Relaxed structures from a DFT study of these cases:
- a single Rh adatom on bare θ-TaN(0001), ending in Ta
- a 2-atom Rh cluster on bare θ-TaN(0001), ending in Ta
- a 3-atom Rh cluster on bare θ-TaN(0001), ending in Ta
- a 4-atom Rh cluster on bare θ-TaN(0001), ending in Ta
- a 5-atom Rh cluster on bare θ-TaN(0001), ending in Ta
- a 6-atom Rh cluster on bare θ-TaN(0001), ending in Ta

They can include metastable forms and reference structures, such as a clean host or a free molecule. Learned potentials proposed many of the starting structures, and made any amorphous part.

A slab (N36Rh4Ta48), relaxed in PBEsol with the first 36 atoms held:
88
Lattice="10.1499 0 0 -5.0749 8.79 0 0 0 27.1" pbc="T T F"
Ta 0 0 2
Ta 5.075 0 2
Ta 2.537 1.465 2
Ta 7.612 1.465 2
Ta 0 2.93 2
Ta 5.075 2.93 2
Ta -2.538 4.395 2
Ta 2.537 4.395 2
Ta 0 5.86 2
Ta 5.075 5.86 2
Ta -2.538 7.325 2
Ta 2.537 7.325 2
N 3.383 0 3.44
N 8.458 0 3.44
N 0.846 1.465 3.44
N 5.921 1.465 3.44
N -1.692 2.93 3.44
N 3.383 2.93 3.44
N 0.846 4.395 3.44
N 5.921 4.395 3.44
N -1.692 5.86 3.44
N 3.383 5.86 3.44
N -4.229 7.325 3.44
N 0.846 7.325 3.44
Ta 0 0 4.88
Ta 5.075 0 4.88
Ta 2.537 1.465 4.88
Ta 7.612 1.465 4.88
Ta 0 2.93 4.88
Ta 5.075 2.93 4.88
Ta -2.538 4.395 4.88
Ta 2.537 4.395 4.88
Ta 0 5.86 4.88
Ta 5.075 5.86 4.88
Ta -2.538 7.325 4.88
Ta 2.537 7.325 4.88
N 3.383 0 6.313
N 8.461 0 6.316
N 0.847 1.464 6.316
N 5.919 1.468 6.316
N -1.692 2.93 6.313
N 3.383 2.932 6.316
N 0.844 4.394 6.316
N 5.919 4.396 6.316
N -1.692 5.858 6.316
N 3.383 5.86 6.313
N -4.228 7.326 6.316
N 0.844 7.322 6.316
Ta 0.006 0 7.761
Ta 5.076 0 7.752
Ta 2.538 1.464 7.757
Ta 7.612 1.464 7.752
Ta -0.001 2.93 7.757
Ta 5.071 2.936 7.761
Ta -2.538 4.394 7.757
Ta 2.537 4.396 7.757
Ta -0.004 5.854 7.76
Ta 5.074 5.86 7.757
Ta -2.537 7.325 7.757
Ta 2.537 7.326 7.752
N 3.375 0 9.151
N 8.475 0 9.159
N 0.86 1.472 9.163
N 5.912 1.48 9.159
N -1.688 2.937 9.151
N 3.369 2.939 9.163
N 0.845 4.378 9.163
N 5.919 4.412 9.163
N -1.706 5.851 9.163
N 3.387 5.853 9.151
N -4.215 7.318 9.163
N 0.837 7.31 9.159
Ta 0.021 0 10.648
Ta 5.046 0 10.622
Ta 2.559 1.491 10.62
Ta 7.627 1.49 10.622
Ta 0.012 2.899 10.62
Ta 5.064 2.948 10.648
Ta 2.504 4.4 10.62
Ta 7.579 4.39 10.62
Ta -0.01 5.842 10.648
Ta 5.086 5.891 10.62
Ta -2.516 7.299 10.62
Ta 2.552 7.301 10.622
Rh 8.333 0 12.533
Rh 5.985 1.355 12.534
Rh 0.91 7.436 12.534
Rh 6.769 0 14.521

A slab (N36Rh4Ta48, net moment 4 μB), relaxed in r2SCAN+rVV10 with the first 36 atoms held:
88
Lattice="10.1499 0 0 -5.0749 8.79 0 0 0 27.1" pbc="T T F"
Ta 0 0 2
Ta 5.075 0 2
Ta 2.537 1.465 2
Ta 7.612 1.465 2
Ta 0 2.93 2
Ta 5.075 2.93 2
Ta -2.538 4.395 2
Ta 2.537 4.395 2
Ta 0 5.86 2
Ta 5.075 5.86 2
Ta -2.538 7.325 2
Ta 2.537 7.325 2
N 3.383 0 3.44
N 8.458 0 3.44
N 0.846 1.465 3.44
N 5.921 1.465 3.44
N -1.692 2.93 3.44
N 3.383 2.93 3.44
N 0.846 4.395 3.44
N 5.921 4.395 3.44
N -1.692 5.86 3.44
N 3.383 5.86 3.44
N -4.229 7.325 3.44
N 0.846 7.325 3.44
Ta 0 0 4.88
Ta 5.075 0 4.88
Ta 2.537 1.465 4.88
Ta 7.612 1.465 4.88
Ta 0 2.93 4.88
Ta 5.075 2.93 4.88
Ta -2.538 4.395 4.88
Ta 2.537 4.395 4.88
Ta 0 5.86 4.88
Ta 5.075 5.86 4.88
Ta -2.538 7.325 4.88
Ta 2.537 7.325 4.88
N 3.382 0 6.319
N 8.456 0 6.318
N 0.847 1.464 6.323
N 5.92 1.465 6.32
N -1.692 2.93 6.317
N 3.384 2.927 6.319
N 0.847 4.395 6.322
N 5.921 4.395 6.322
N -1.691 5.863 6.319
N 3.383 5.86 6.317
N -4.228 7.326 6.323
N 0.846 7.325 6.32
Ta -0.001 0 7.767
Ta 5.073 0 7.766
Ta 2.537 1.464 7.773
Ta 7.609 1.465 7.765
Ta 0.001 2.928 7.765
Ta 5.076 2.929 7.768
Ta -2.536 4.397 7.764
Ta 2.539 4.393 7.764
Ta 0.001 5.861 7.768
Ta 5.076 5.862 7.765
Ta -2.538 7.326 7.773
Ta 2.535 7.325 7.765
N 3.389 0 9.18
N 8.427 0 9.18
N 0.833 1.463 9.186
N 5.922 1.457 9.18
N 3.388 2.924 9.166
N 8.447 2.927 9.16
N 0.852 4.399 9.193
N 5.927 4.391 9.192
N -1.687 5.866 9.167
N 3.372 5.863 9.16
N 0.847 7.333 9.18
N 5.908 7.327 9.186
Ta 5.086 0 10.637
Ta 7.6 1.478 10.644
Ta 2.525 7.312 10.645
Ta 10.081 0 10.662
Ta 2.547 1.457 10.688
Ta -0.033 2.922 10.661
Ta 5.078 2.95 10.669
Ta -2.507 4.397 10.654
Ta 2.568 4.393 10.654
Ta 0.003 5.841 10.67
Ta 5.042 5.868 10.661
Ta -2.528 7.333 10.689
Rh 0.928 1.439 12.541
Rh 0.95 4.359 12.527
Rh 6.024 4.43 12.527
Rh -4.147 7.351 12.541

A slab (N36Rh4Ta48), relaxed in RPBE with the first 36 atoms held:
88
Lattice="10.1499 0 0 -5.0749 8.79 0 0 0 27.1" pbc="T T F"
Ta 0 0 2
Ta 5.075 0 2
Ta 2.537 1.465 2
Ta 7.612 1.465 2
Ta 0 2.93 2
Ta 5.075 2.93 2
Ta -2.538 4.395 2
Ta 2.537 4.395 2
Ta 0 5.86 2
Ta 5.075 5.86 2
Ta -2.538 7.325 2
Ta 2.537 7.325 2
N 3.383 0 3.44
N 8.458 0 3.44
N 0.846 1.465 3.44
N 5.921 1.465 3.44
N -1.692 2.93 3.44
N 3.383 2.93 3.44
N 0.846 4.395 3.44
N 5.921 4.395 3.44
N -1.692 5.86 3.44
N 3.383 5.86 3.44
N -4.229 7.325 3.44
N 0.846 7.325 3.44
Ta 0 0 4.88
Ta 5.075 0 4.88
Ta 2.537 1.465 4.88
Ta 7.612 1.465 4.88
Ta 0 2.93 4.88
Ta 5.075 2.93 4.88
Ta -2.538 4.395 4.88
Ta 2.537 4.395 4.88
Ta 0 5.86 4.88
Ta 5.075 5.86 4.88
Ta -2.538 7.325 4.88
Ta 2.537 7.325 4.88
N 3.382 0 6.341
N 8.457 0 6.341
N 0.846 1.464 6.346
N 5.921 1.465 6.342
N -1.692 2.93 6.34
N 3.384 2.928 6.341
N 0.846 4.395 6.344
N 5.921 4.395 6.344
N -1.691 5.862 6.341
N 3.383 5.86 6.34
N -4.229 7.326 6.346
N 0.846 7.325 6.342
Ta -0.001 0 7.813
Ta 5.073 0 7.808
Ta 2.537 1.464 7.817
Ta 7.611 1.466 7.809
Ta 0.001 2.929 7.811
Ta 5.075 2.929 7.811
Ta -2.535 4.397 7.809
Ta 2.539 4.393 7.809
Ta 0 5.861 7.811
Ta 5.076 5.862 7.811
Ta -2.538 7.326 7.816
Ta 2.536 7.324 7.809
N 3.387 0 9.246
N 5.922 1.456 9.244
N 3.388 2.923 9.234
N 8.449 2.929 9.232
N -1.687 5.867 9.234
N 3.374 5.861 9.232
N 0.847 7.334 9.244
N 8.429 0 9.251
N 0.833 1.464 9.255
N 0.851 4.4 9.26
N 5.926 4.39 9.26
N 5.908 7.326 9.255
Ta 5.084 0 10.717
Ta 7.598 1.475 10.728
Ta -2.513 4.397 10.744
Ta 2.561 4.393 10.744
Ta 2.523 7.315 10.728
Ta 10.09 0 10.753
Ta 2.543 1.458 10.773
Ta -0.029 2.927 10.753
Ta 5.074 2.938 10.751
Ta -0.001 5.852 10.751
Ta 5.046 5.863 10.753
Ta -2.532 7.332 10.773
Rh 0.929 1.45 12.68
Rh 0.939 4.404 12.663
Rh 6.014 4.385 12.663
Rh -4.145 7.34 12.68

A slab (N36Rh4Ta48, net moment 3 μB), relaxed in r2SCAN+rVV10 with the first 36 atoms held:
88
Lattice="10.1499 0 0 -5.0749 8.79 0 0 0 27.1" pbc="T T F"
Ta 0 0 2
Ta 5.075 0 2
Ta 2.537 1.465 2
Ta 7.612 1.465 2
Ta 0 2.93 2
Ta 5.075 2.93 2
Ta -2.538 4.395 2
Ta 2.537 4.395 2
Ta 0 5.86 2
Ta 5.075 5.86 2
Ta -2.538 7.325 2
Ta 2.537 7.325 2
N 3.383 0 3.44
N 8.458 0 3.44
N 0.846 1.465 3.44
N 5.921 1.465 3.44
N -1.692 2.93 3.44
N 3.383 2.93 3.44
N 0.846 4.395 3.44
N 5.921 4.395 3.44
N -1.692 5.86 3.44
N 3.383 5.86 3.44
N -4.229 7.325 3.44
N 0.846 7.325 3.44
Ta 0 0 4.88
Ta 5.075 0 4.88
Ta 2.537 1.465 4.88
Ta 7.612 1.465 4.88
Ta 0 2.93 4.88
Ta 5.075 2.93 4.88
Ta -2.538 4.395 4.88
Ta 2.537 4.395 4.88
Ta 0 5.86 4.88
Ta 5.075 5.86 4.88
Ta -2.538 7.325 4.88
Ta 2.537 7.325 4.88
N 3.383 0 6.319
N 8.461 0 6.323
N 0.847 1.464 6.322
N 5.919 1.468 6.323
N -1.692 2.93 6.319
N 3.383 2.931 6.322
N 0.844 4.394 6.322
N 5.919 4.396 6.322
N -1.692 5.858 6.322
N 3.383 5.861 6.319
N -4.228 7.325 6.322
N 0.844 7.322 6.323
Ta 0.006 0 7.772
Ta 5.077 0 7.765
Ta 2.538 1.464 7.768
Ta 7.611 1.463 7.765
Ta -0.001 2.929 7.768
Ta 5.072 2.935 7.772
Ta -2.538 4.394 7.768
Ta 2.537 4.396 7.768
Ta -0.003 5.855 7.772
Ta 5.074 5.861 7.768
Ta -2.537 7.326 7.768
Ta 2.537 7.327 7.765
N 3.377 -0.001 9.168
N 8.474 0 9.179
N 0.86 1.472 9.18
N 5.913 1.479 9.18
N -1.689 2.935 9.168
N 3.37 2.939 9.18
N 0.845 4.379 9.18
N 5.919 4.411 9.18
N -1.705 5.851 9.18
N 3.386 5.855 9.168
N -4.215 7.318 9.18
N 0.837 7.311 9.178
Ta 2.559 1.49 10.649
Ta 0.012 2.897 10.648
Ta 2.504 4.401 10.649
Ta 7.578 4.389 10.648
Ta 5.086 5.892 10.649
Ta -2.516 7.299 10.649
Ta 0.028 0 10.674
Ta 5.042 -0.001 10.651
Ta 7.63 1.495 10.654
Ta 5.06 2.955 10.673
Ta -0.014 5.836 10.674
Ta 2.553 7.297 10.651
Rh 8.338 0 12.567
Rh 5.98 1.363 12.567
Rh 0.91 7.438 12.569
Rh 6.774 0.012 14.577

A slab (N36Rh4Ta48), relaxed in RPBE with the first 36 atoms held:
88
Lattice="10.1499 0 0 -5.0749 8.79 0 0 0 27.1" pbc="T T F"
Ta 0 0 2
Ta 5.075 0 2
Ta 2.537 1.465 2
Ta 7.612 1.465 2
Ta 0 2.93 2
Ta 5.075 2.93 2
Ta -2.538 4.395 2
Ta 2.537 4.395 2
Ta 0 5.86 2
Ta 5.075 5.86 2
Ta -2.538 7.325 2
Ta 2.537 7.325 2
N 3.383 0 3.44
N 8.458 0 3.44
N 0.846 1.465 3.44
N 5.921 1.465 3.44
N -1.692 2.93 3.44
N 3.383 2.93 3.44
N 0.846 4.395 3.44
N 5.921 4.395 3.44
N -1.692 5.86 3.44
N 3.383 5.86 3.44
N -4.229 7.325 3.44
N 0.846 7.325 3.44
Ta 0 0 4.88
Ta 5.075 0 4.88
Ta 2.537 1.465 4.88
Ta 7.612 1.465 4.88
Ta 0 2.93 4.88
Ta 5.075 2.93 4.88
Ta -2.538 4.395 4.88
Ta 2.537 4.395 4.88
Ta 0 5.86 4.88
Ta 5.075 5.86 4.88
Ta -2.538 7.325 4.88
Ta 2.537 7.325 4.88
N 3.384 0 6.341
N 8.46 0 6.345
N 0.847 1.464 6.344
N 5.919 1.467 6.345
N -1.692 2.929 6.341
N 3.383 2.932 6.344
N 0.844 4.394 6.344
N 5.919 4.396 6.344
N -1.692 5.859 6.344
N 3.383 5.861 6.341
N -4.228 7.326 6.344
N 0.844 7.323 6.345
Ta 0.005 0 7.815
Ta 5.077 0 7.812
Ta 2.538 1.464 7.81
Ta 7.611 1.463 7.812
Ta -0.001 2.929 7.81
Ta 5.072 2.934 7.815
Ta -2.538 4.394 7.81
Ta 2.537 4.396 7.81
Ta -0.003 5.856 7.815
Ta 5.074 5.861 7.81
Ta -2.537 7.326 7.81
Ta 2.536 7.327 7.812
N 3.378 0 9.236
N 0.861 1.471 9.245
N -1.69 2.934 9.236
N 3.37 2.941 9.245
N 0.843 4.378 9.245
N 5.918 4.412 9.245
N -1.705 5.849 9.245
N 3.385 5.856 9.236
N -4.214 7.319 9.245
N 8.475 0 9.25
N 5.912 1.48 9.25
N 0.837 7.311 9.251
Ta 5.047 0 10.745
Ta 2.559 1.49 10.73
Ta 7.626 1.488 10.745
Ta 0.01 2.898 10.73
Ta 2.504 4.402 10.73
Ta 7.579 4.388 10.73
Ta 5.085 5.892 10.73
Ta -2.516 7.3 10.73
Ta 2.551 7.301 10.744
Ta 0.03 0 10.759
Ta 5.059 2.957 10.759
Ta -0.016 5.833 10.759
Rh 8.362 -0.001 12.703
Rh 5.969 1.382 12.702
Rh 0.894 7.408 12.702
Rh 6.766 -0.001 14.747

A slab (N36Rh5Ta48), relaxed in PBEsol with the first 36 atoms held:
89
Lattice="10.1499 0 0 -5.0749 8.79 0 0 0 27.1" pbc="T T F"
Ta 0 0 2
Ta 5.075 0 2
Ta 2.537 1.465 2
Ta 7.612 1.465 2
Ta 0 2.93 2
Ta 5.075 2.93 2
Ta -2.538 4.395 2
Ta 2.537 4.395 2
Ta 0 5.86 2
Ta 5.075 5.86 2
Ta -2.538 7.325 2
Ta 2.537 7.325 2
N 3.383 0 3.44
N 8.458 0 3.44
N 0.846 1.465 3.44
N 5.921 1.465 3.44
N -1.692 2.93 3.44
N 3.383 2.93 3.44
N 0.846 4.395 3.44
N 5.921 4.395 3.44
N -1.692 5.86 3.44
N 3.383 5.86 3.44
N -4.229 7.325 3.44
N 0.846 7.325 3.44
Ta 0 0 4.88
Ta 5.075 0 4.88
Ta 2.537 1.465 4.88
Ta 7.612 1.465 4.88
Ta 0 2.93 4.88
Ta 5.075 2.93 4.88
Ta -2.538 4.395 4.88
Ta 2.537 4.395 4.88
Ta 0 5.86 4.88
Ta 5.075 5.86 4.88
Ta -2.538 7.325 4.88
Ta 2.537 7.325 4.88
N 3.382 0.001 6.31
N 8.458 0.001 6.312
N 0.845 1.465 6.315
N 5.922 1.465 6.316
N -1.692 2.929 6.312
N 3.382 2.929 6.31
N 0.846 4.394 6.316
N 5.922 4.394 6.314
N -1.691 5.859 6.31
N 3.384 5.861 6.31
N -4.229 7.326 6.316
N 0.847 7.326 6.314
Ta -0.001 0.002 7.759
Ta 5.075 0.002 7.754
Ta 2.534 1.465 7.757
Ta 7.613 1.465 7.76
Ta -0.001 2.928 7.759
Ta 5.075 2.928 7.754
Ta -2.536 4.395 7.757
Ta 2.538 4.395 7.752
Ta 0.001 5.861 7.752
Ta 5.076 5.859 7.752
Ta -2.537 7.325 7.752
Ta 2.539 7.325 7.757
N -1.694 5.86 9.143
N 3.381 5.861 9.143
N 3.366 0.01 9.154
N 8.456 -0.001 9.158
N 0.845 1.465 9.169
N 5.91 1.465 9.162
N 3.366 2.92 9.154
N 8.455 2.931 9.158
N 0.847 4.389 9.169
N 5.92 4.393 9.17
N -4.228 7.331 9.169
N 0.844 7.327 9.17
Ta 5.035 0.005 10.635
Ta 2.527 1.465 10.628
Ta 5.035 2.925 10.635
Ta -0.004 2.951 10.645
Ta -2.524 4.39 10.648
Ta 2.552 4.389 10.628
Ta 5.052 5.846 10.635
Ta -0.023 5.874 10.635
Ta -2.522 7.331 10.628
Ta 2.551 7.33 10.648
Ta 5.07 8.769 10.646
Ta 7.619 1.465 10.656
Rh 6.019 1.464 12.509
Rh 0.937 4.433 12.495
Rh 6.012 4.361 12.511
Rh -4.139 7.286 12.495
Rh 0.936 7.358 12.511

A slab (N36Rh5Ta48), relaxed in PBEsol with the first 36 atoms held:
89
Lattice="10.1499 0 0 -5.0749 8.79 0 0 0 27.1" pbc="T T F"
Ta 0 0 2
Ta 5.075 0 2
Ta 2.537 1.465 2
Ta 7.612 1.465 2
Ta 0 2.93 2
Ta 5.075 2.93 2
Ta -2.538 4.395 2
Ta 2.537 4.395 2
Ta 0 5.86 2
Ta 5.075 5.86 2
Ta -2.538 7.325 2
Ta 2.537 7.325 2
N 3.383 0 3.44
N 8.458 0 3.44
N 0.846 1.465 3.44
N 5.921 1.465 3.44
N -1.692 2.93 3.44
N 3.383 2.93 3.44
N 0.846 4.395 3.44
N 5.921 4.395 3.44
N -1.692 5.86 3.44
N 3.383 5.86 3.44
N -4.229 7.325 3.44
N 0.846 7.325 3.44
Ta 0 0 4.88
Ta 5.075 0 4.88
Ta 2.537 1.465 4.88
Ta 7.612 1.465 4.88
Ta 0 2.93 4.88
Ta 5.075 2.93 4.88
Ta -2.538 4.395 4.88
Ta 2.537 4.395 4.88
Ta 0 5.86 4.88
Ta 5.075 5.86 4.88
Ta -2.538 7.325 4.88
Ta 2.537 7.325 4.88
N 8.459 0.002 6.316
N 0.845 1.467 6.313
N 5.923 1.464 6.315
N -1.691 2.929 6.316
N 3.381 2.932 6.316
N 0.846 4.396 6.314
N 5.921 4.394 6.313
N -1.692 5.858 6.317
N 3.383 5.861 6.314
N 0.847 7.326 6.311
N 5.919 7.324 6.314
N -1.693 8.789 6.313
Ta -0.002 0.002 7.756
Ta 2.537 1.466 7.752
Ta 7.616 1.466 7.762
Ta -0.002 2.931 7.759
Ta 5.074 2.928 7.755
Ta 2.536 4.398 7.759
Ta 7.611 4.394 7.759
Ta 0.002 5.859 7.754
Ta 5.076 5.86 7.756
Ta -2.54 7.322 7.753
Ta 2.539 7.326 7.754
Ta -0.002 8.789 7.752
N 0.861 7.324 9.143
N -1.707 8.785 9.147
N 0.828 1.471 9.159
N 5.929 1.456 9.168
N -1.68 2.934 9.164
N 3.376 2.945 9.161
N 0.846 4.391 9.155
N 5.919 4.398 9.151
N -1.696 5.846 9.171
N 3.392 5.877 9.167
N 5.899 7.323 9.156
N 3.393 8.786 9.159
Ta 2.497 1.46 10.628
Ta 7.62 1.466 10.648
Ta 5.091 2.944 10.632
Ta 0.014 2.963 10.632
Ta 2.555 4.402 10.645
Ta 7.615 4.377 10.646
Ta 0.004 5.859 10.633
Ta 5.048 5.851 10.618
Ta -2.576 7.318 10.633
Ta 2.551 7.354 10.618
Ta -5.069 8.787 10.619
Ta -0.005 8.751 10.628
Rh 5.778 1.417 12.543
Rh 3.447 2.783 12.546
Rh -1.595 5.935 12.486
Rh 3.42 0.071 12.56
Rh 4.232 1.437 14.54

A slab (N36Rh5Ta48, net moment 4 μB), relaxed in r2SCAN+rVV10 with the first 36 atoms held:
89
Lattice="10.1499 0 0 -5.0749 8.79 0 0 0 27.1" pbc="T T F"
Ta 0 0 2
Ta 5.075 0 2
Ta 2.537 1.465 2
Ta 7.612 1.465 2
Ta 0 2.93 2
Ta 5.075 2.93 2
Ta -2.538 4.395 2
Ta 2.537 4.395 2
Ta 0 5.86 2
Ta 5.075 5.86 2
Ta -2.538 7.325 2
Ta 2.537 7.325 2
N 3.383 0 3.44
N 8.458 0 3.44
N 0.846 1.465 3.44
N 5.921 1.465 3.44
N -1.692 2.93 3.44
N 3.383 2.93 3.44
N 0.846 4.395 3.44
N 5.921 4.395 3.44
N -1.692 5.86 3.44
N 3.383 5.86 3.44
N -4.229 7.325 3.44
N 0.846 7.325 3.44
Ta 0 0 4.88
Ta 5.075 0 4.88
Ta 2.537 1.465 4.88
Ta 7.612 1.465 4.88
Ta 0 2.93 4.88
Ta 5.075 2.93 4.88
Ta -2.538 4.395 4.88
Ta 2.537 4.395 4.88
Ta 0 5.86 4.88
Ta 5.075 5.86 4.88
Ta -2.538 7.325 4.88
Ta 2.537 7.325 4.88
N 3.382 0.001 6.316
N 8.458 0.001 6.317
N 0.845 1.465 6.32
N 5.921 1.465 6.322
N -1.692 2.929 6.317
N 3.382 2.929 6.316
N 0.845 4.394 6.321
N 5.922 4.394 6.32
N -1.691 5.859 6.315
N 3.384 5.861 6.315
N -4.23 7.326 6.321
N 0.847 7.326 6.32
Ta -0.001 0.002 7.77
Ta 5.076 0.002 7.766
Ta 2.533 1.465 7.768
Ta 7.612 1.465 7.771
Ta -0.001 2.928 7.77
Ta 5.076 2.928 7.766
Ta -2.537 4.395 7.768
Ta 2.537 4.395 7.763
Ta 0.001 5.861 7.765
Ta 5.076 5.859 7.765
Ta -2.538 7.325 7.763
Ta 2.538 7.325 7.768
N 3.366 0.01 9.169
N 8.454 0 9.173
N 0.844 1.465 9.188
N 5.91 1.465 9.184
N 3.366 2.92 9.169
N 8.454 2.93 9.173
N 0.847 4.39 9.191
N 5.919 4.393 9.192
N -1.695 5.86 9.157
N 3.38 5.861 9.157
N -4.228 7.33 9.191
N 0.844 7.328 9.192
Ta 5.031 0.005 10.664
Ta 2.53 1.465 10.655
Ta 7.623 1.465 10.683
Ta 5.031 2.925 10.664
Ta -0.007 2.953 10.673
Ta -2.517 4.391 10.67
Ta 2.559 4.387 10.651
Ta 5.05 5.846 10.665
Ta -0.025 5.874 10.665
Ta -2.516 7.333 10.651
Ta 2.558 7.329 10.67
Ta 5.068 8.767 10.673
Rh 6.034 1.465 12.542
Rh 0.955 4.426 12.529
Rh 6.03 4.363 12.544
Rh -4.12 7.294 12.529
Rh 0.954 7.356 12.544

A slab (N36Rh5Ta48), relaxed in RPBE with the first 36 atoms held:
89
Lattice="10.1499 0 0 -5.0749 8.79 0 0 0 27.1" pbc="T T F"
Ta 0 0 2
Ta 5.075 0 2
Ta 2.537 1.465 2
Ta 7.612 1.465 2
Ta 0 2.93 2
Ta 5.075 2.93 2
Ta -2.538 4.395 2
Ta 2.537 4.395 2
Ta 0 5.86 2
Ta 5.075 5.86 2
Ta -2.538 7.325 2
Ta 2.537 7.325 2
N 3.383 0 3.44
N 8.458 0 3.44
N 0.846 1.465 3.44
N 5.921 1.465 3.44
N -1.692 2.93 3.44
N 3.383 2.93 3.44
N 0.846 4.395 3.44
N 5.921 4.395 3.44
N -1.692 5.86 3.44
N 3.383 5.86 3.44
N -4.229 7.325 3.44
N 0.846 7.325 3.44
Ta 0 0 4.88
Ta 5.075 0 4.88
Ta 2.537 1.465 4.88
Ta 7.612 1.465 4.88
Ta 0 2.93 4.88
Ta 5.075 2.93 4.88
Ta -2.538 4.395 4.88
Ta 2.537 4.395 4.88
Ta 0 5.86 4.88
Ta 5.075 5.86 4.88
Ta -2.538 7.325 4.88
Ta 2.537 7.325 4.88
N 3.382 0.001 6.339
N 8.458 0.001 6.339
N 0.846 1.465 6.341
N 5.921 1.465 6.345
N -1.692 2.929 6.339
N 3.382 2.929 6.339
N 0.846 4.395 6.343
N 5.921 4.394 6.343
N -1.691 5.859 6.339
N 3.384 5.861 6.339
N -4.229 7.326 6.343
N 0.846 7.326 6.343
Ta -0.001 0.002 7.811
Ta 5.076 0.002 7.811
Ta 2.534 1.465 7.811
Ta 7.612 1.465 7.814
Ta -0.001 2.929 7.811
Ta 5.075 2.928 7.811
Ta -2.536 4.395 7.812
Ta 2.538 4.395 7.808
Ta 0.001 5.861 7.81
Ta 5.076 5.859 7.81
Ta -2.537 7.325 7.808
Ta 2.539 7.325 7.812
N 3.367 0.009 9.239
N 8.455 0 9.238
N 0.844 1.465 9.248
N 3.367 2.921 9.239
N 8.455 2.93 9.238
N -1.693 5.858 9.227
N 3.382 5.862 9.227
N 5.911 1.465 9.252
N 0.847 4.388 9.256
N 5.919 4.395 9.26
N -4.228 7.332 9.256
N 0.844 7.325 9.26
Ta 2.526 1.465 10.737
Ta 2.554 4.389 10.74
Ta -2.521 7.331 10.74
Ta 5.035 0.002 10.754
Ta 7.617 1.465 10.767
Ta -0.01 2.942 10.752
Ta 5.035 2.928 10.754
Ta -2.524 4.391 10.758
Ta -0.023 5.866 10.756
Ta 5.052 5.854 10.756
Ta 2.551 7.328 10.758
Ta 5.065 8.778 10.752
Rh 6.029 1.465 12.68
Rh 0.944 4.379 12.664
Rh 6.024 4.378 12.682
Rh -4.131 7.341 12.664
Rh 0.949 7.342 12.682

A slab (N36Rh5Ta48, net moment 2.8 μB), relaxed in r2SCAN+rVV10 with the first 36 atoms held:
89
Lattice="10.1499 0 0 -5.0749 8.79 0 0 0 27.1" pbc="T T F"
Ta 0 0 2
Ta 5.075 0 2
Ta 2.537 1.465 2
Ta 7.612 1.465 2
Ta 0 2.93 2
Ta 5.075 2.93 2
Ta -2.538 4.395 2
Ta 2.537 4.395 2
Ta 0 5.86 2
Ta 5.075 5.86 2
Ta -2.538 7.325 2
Ta 2.537 7.325 2
N 3.383 0 3.44
N 8.458 0 3.44
N 0.846 1.465 3.44
N 5.921 1.465 3.44
N -1.692 2.93 3.44
N 3.383 2.93 3.44
N 0.846 4.395 3.44
N 5.921 4.395 3.44
N -1.692 5.86 3.44
N 3.383 5.86 3.44
N -4.229 7.325 3.44
N 0.846 7.325 3.44
Ta 0 0 4.88
Ta 5.075 0 4.88
Ta 2.537 1.465 4.88
Ta 7.612 1.465 4.88
Ta 0 2.93 4.88
Ta 5.075 2.93 4.88
Ta -2.538 4.395 4.88
Ta 2.537 4.395 4.88
Ta 0 5.86 4.88
Ta 5.075 5.86 4.88
Ta -2.538 7.325 4.88
Ta 2.537 7.325 4.88
N 8.459 0.001 6.322
N 0.845 1.467 6.318
N 5.923 1.464 6.322
N -1.691 2.93 6.322
N 3.382 2.932 6.323
N 0.846 4.396 6.32
N 5.921 4.394 6.319
N -1.692 5.858 6.323
N 3.384 5.861 6.319
N 0.847 7.325 6.318
N 5.919 7.324 6.32
N -1.693 8.789 6.32
Ta -0.002 0.002 7.766
Ta 5.072 -0.001 7.765
Ta 2.537 1.466 7.766
Ta 7.615 1.466 7.773
Ta -0.001 2.931 7.77
Ta 5.073 2.927 7.768
Ta 2.536 4.398 7.769
Ta 7.611 4.394 7.771
Ta 0.002 5.86 7.766
Ta 5.076 5.859 7.766
Ta -2.54 7.322 7.765
Ta 2.538 7.326 7.765
N 0.83 1.47 9.176
N 5.928 1.456 9.188
N -1.68 2.933 9.18
N 3.376 2.944 9.182
N 0.846 4.391 9.172
N 5.918 4.396 9.167
N -1.696 5.847 9.191
N 3.392 5.875 9.182
N 0.86 7.325 9.159
N 5.9 7.323 9.172
N -1.707 8.785 9.168
N 3.392 8.785 9.177
Ta 0.008 0 10.645
Ta 5.049 5.851 10.646
Ta 2.553 7.352 10.646
Ta 2.492 1.46 10.664
Ta 7.626 1.467 10.673
Ta 5.094 2.944 10.664
Ta 0.012 2.964 10.66
Ta 2.556 4.408 10.665
Ta 7.611 4.376 10.672
Ta 0.007 5.858 10.663
Ta -2.578 7.311 10.659
Ta -0.008 8.749 10.657
Rh -1.587 5.931 12.522
Rh 3.412 0.068 12.592
Rh 5.789 1.412 12.575
Rh 3.446 2.809 12.576
Rh 4.229 1.448 14.605
